Relaxed structures: P3m1 CuScS2(11-20) on F-43m TiPtSn(100)

1 cell of CuScS2(11-20) on 2 of TiPtSn(100), with [1-100] along [001]; the film is strained by +3.3% and −4.2% in the plane and +0.6% along its normal. The learned potential PET-MAD placed the film on the substrate, for up to three pairs of terminations. DFT then relaxed up to 6 Å on each side of the interface, with the rest of the substrate held and the rest of the film rigid, and the same atoms of each slab alone.

The interface (12 Cu, 16 Pt, 24 S, 12 Sc, 16 Sn and 16 Ti atoms), relaxed in r2SCAN+rVV10:
96
Lattice="4.3688 4.3688 0 -4.3688 4.3688 0 0 0 60.48" pbc="T T F"
Pt -0.005 6.55 7.29
Sn -0.004 0.301 8.254
Sn -0.007 4.059 8.253
Ti -2.089 6.554 8.584
Ti 2.078 6.552 8.586
Pt -2.188 4.367 9.983
Pt 2.181 4.365 9.981
Ti 0 0.002 11.492
Ti 0 4.369 11.49
Sn -2.183 2.182 11.553
Sn -2.184 6.551 11.553
Pt 0 2.184 13.064
Pt 0 6.553 13.064
Sn 0 0 14.608
Ti -2.184 2.184 14.608
Ti 2.184 2.184 14.608
Sn 0 4.369 14.608
Pt -2.184 4.369 16.153
Pt 2.184 4.369 16.153
Ti 0 0 17.698
Sn -2.184 2.184 17.698
Sn 2.184 2.184 17.698
Ti 0 4.369 17.698
Pt 0 2.184 19.242
Pt 0 6.553 19.242
Sn 0 0 20.787
Ti -2.184 2.184 20.787
Ti 2.184 2.184 20.787
Sn 0 4.369 20.787
Pt -2.184 4.369 22.332
Pt 2.184 4.369 22.332
Ti 0 0 23.876
Sn -2.184 2.184 23.876
Sn 2.184 2.184 23.876
Ti 0 4.369 23.876
Pt 0 2.184 25.421
Pt 0 6.553 25.421
Sn 4.366 4.366 26.948
Ti -2.177 2.18 26.966
Ti 2.177 2.19 26.962
Sn 0.004 4.371 26.957
Pt -2.19 4.361 28.47
Pt 2.192 4.362 28.489
Ti 0.037 4.37 30.049
Ti 4.353 4.36 30.032
Sn -1.973 6.509 30.059
Sn 1.993 6.563 30.085
Pt -0.011 2.178 31.323
Sc -2.105 4.369 32.505
S 0.379 4.749 32.475
S -0.262 8.377 32.49
Cu 2.013 3.157 32.594
Cu -0.219 1.069 34.239
Sc 0.118 6.519 34.346
S -1.809 2.645 34.35
S -2.418 6.162 34.409
Sc -2.04 4.313 36.235
S 0.421 4.814 36.214
S -0.244 8.385 36.19
Cu 1.989 3.195 36.258
Cu -0.208 0.978 38.088
S -1.772 2.613 38.087
S -2.436 6.181 38.088
Sc 0.136 6.506 38.088
Cu 1.977 3.162 39.961
Sc -2.048 4.321 39.961
S 0.412 4.798 39.961
S -0.252 8.366 39.961
Cu -0.208 0.978 41.835
S -1.772 2.613 41.834
S -2.436 6.181 41.834
Sc 0.136 6.506 41.834
Cu 1.977 3.162 43.708
Sc -2.048 4.321 43.708
S 0.412 4.798 43.707
S -0.252 8.366 43.708
Cu -0.208 0.978 45.581
S -1.772 2.613 45.58
S -2.436 6.181 45.581
Sc 0.136 6.506 45.581
Cu 1.977 3.162 47.454
Sc -2.048 4.321 47.454
S 0.412 4.798 47.454
S -0.252 8.366 47.454
Cu -0.227 1.017 49.303
S -1.787 2.643 49.33
S -2.425 6.162 49.317
Sc 0.133 6.506 49.262
S 0.421 4.742 51.115
S -0.27 8.39 51.191
Cu 1.96 3.074 51.283
Sc -2.051 4.287 51.356
Cu -0.072 1.527 52.502
Sc 0.124 6.494 52.764
S -1.903 2.566 53.188
S -2.297 6.131 53.153

The strained slab of P3m1 CuScS2(11-20) alone (12 Cu, 24 S and 12 Sc atoms), relaxed in r2SCAN+rVV10:
48
Lattice="4.3688 4.3688 0 -4.3688 4.3688 0 0 0 34.56" pbc="T T F"
S 0.298 4.736 6.884
S -0.101 8.303 6.896
Sc -2.061 4.314 7.289
Cu 2.145 3.709 7.548
Cu -0.215 0.888 8.75
Sc 0.146 6.459 8.719
S -1.746 2.561 8.931
S -2.442 6.201 8.864
S 0.414 4.817 10.727
S -0.229 8.345 10.728
Cu 1.973 3.19 10.753
Sc -2.041 4.322 10.797
Cu -0.198 0.971 12.599
S -1.763 2.606 12.599
S -2.426 6.174 12.599
Sc 0.146 6.499 12.599
Cu 1.986 3.155 14.473
Sc -2.038 4.314 14.473
S 0.422 4.79 14.472
S -0.242 8.359 14.473
Cu -0.198 0.971 16.346
S -1.763 2.606 16.345
S -2.426 6.174 16.346
Sc 0.146 6.499 16.346
Cu 1.986 3.155 18.219
Sc -2.038 4.314 18.219
S 0.422 4.79 18.218
S -0.242 8.359 18.219
Cu -0.198 0.971 20.092
S -1.763 2.606 20.092
S -2.426 6.174 20.092
Sc 0.146 6.499 20.092
Cu 1.986 3.155 21.966
Sc -2.038 4.314 21.966
S 0.422 4.79 21.965
S -0.242 8.359 21.965
Cu -0.217 1.01 23.815
S -1.778 2.635 23.841
S -2.415 6.154 23.828
Sc 0.143 6.499 23.774
S 0.43 4.735 25.626
S -0.26 8.383 25.703
Cu 1.969 3.067 25.795
Sc -2.041 4.28 25.868
Cu -0.063 1.52 27.013
Sc 0.134 6.486 27.275
S -1.894 2.559 27.699
S -2.287 6.124 27.664
